Relaxed structures: Fm-3m BaO(100) on I41/amd BaCu2O2(001)

2 cells of BaO(100) on 1 of BaCu2O2(001), with [010] along [100]; the film is strained by +3.2% and +3.2% in the plane and −1.7% along its normal. The learned potential PET-MAD placed the film on the substrate, for up to three pairs of terminations. DFT then relaxed up to 6 Å on each side of the interface, with the rest of the substrate held and the rest of the film rigid, and the same atoms of each slab alone.

The strained slab of Fm-3m BaO(100) alone (14 Ba and 14 O atoms), relaxed in r2SCAN+rVV10:
28
Lattice="5.6927 0 0 0 5.6927 0 0 0 30.24" pbc="T T F"
Ba 0.062 2.492 7.04
Ba 2.908 5.338 7.038
O 2.73 2.306 7.155
O 5.576 5.153 7.155
O 0.027 2.455 9.633
O 2.873 5.302 9.633
Ba 2.9 2.484 9.696
Ba 0.053 5.332 9.694
Ba 0.033 2.465 12.414
O 2.879 2.465 12.414
O 0.033 5.311 12.414
Ba 2.879 5.311 12.414
O 0.033 2.465 15.125
Ba 2.879 2.465 15.125
Ba 0.033 5.311 15.125
O 2.879 5.311 15.125
Ba 0.033 2.465 17.835
O 2.879 2.465 17.835
O 0.033 5.311 17.835
Ba 2.879 5.311 17.835
O 0.014 2.459 20.62
Ba 2.883 2.469 20.563
Ba 0.037 5.315 20.563
O 2.86 5.305 20.62
O 2.871 2.442 23.111
O 0.025 5.288 23.111
Ba 0.03 2.462 23.223
Ba 2.876 5.308 23.223
